Relaxed structures: Mg7NiO8

In Mg7NiO8, every Ni atom was replaced by Mn or Fe. Each began in the structure of Mg7NiO8, and the atoms and the lattice relaxed within its symmetry.

Mg7NiO8 (P4/mmm), spin-polarized, relaxed in PBEsol (VASP):
{"group": "P4/mmm", "cell": {"a": 4.195, "c": 8.409}, "sites": [["Mg", "1a", 0, 0, 0], ["Mg", "1b", 0, 0, 0.5], ["Mg", "1c", 0.5, 0.5, 0], ["Mg", "4i", 0, 0.5, 0.2521], ["Ni", "1d", 0.5, 0.5, 0.5], ["O", "2e", 0, 0.5, 0.5], ["O", "2f", 0, 0.5, 0], ["O", "2g", 0, 0, 0.2511], ["O", "2h", 0.5, 0.5, 0.2498]]}

Mg7FeO8 (P4/mmm), spin-polarized, relaxed in r2SCAN (VASP):
{"group": "P4/mmm", "cell": {"a": 4.196, "c": 8.481}, "sites": [["Fe", "1d", 0.5, 0.5, 0.5], ["Mg", "1a", 0, 0, 0], ["Mg", "1b", 0, 0, 0.5], ["Mg", "1c", 0.5, 0.5, 0], ["Mg", "4i", 0, 0.5, 0.2486], ["O", "2e", 0, 0.5, 0.5], ["O", "2f", 0, 0.5, 0], ["O", "2g", 0, 0, 0.2516], ["O", "2h", 0.5, 0.5, 0.2426]]}

Mg7FeO8 (P4/mmm), spin-polarized, relaxed in PBEsol (VASP):
{"group": "P4/mmm", "cell": {"a": 4.204, "c": 8.483}, "sites": [["Fe", "1d", 0.5, 0.5, 0.5], ["Mg", "1a", 0, 0, 0], ["Mg", "1b", 0, 0, 0.5], ["Mg", "1c", 0.5, 0.5, 0], ["Mg", "4i", 0, 0.5, 0.2497], ["O", "2e", 0, 0.5, 0.5], ["O", "2f", 0, 0.5, 0], ["O", "2g", 0, 0, 0.2514], ["O", "2h", 0.5, 0.5, 0.2444]]}
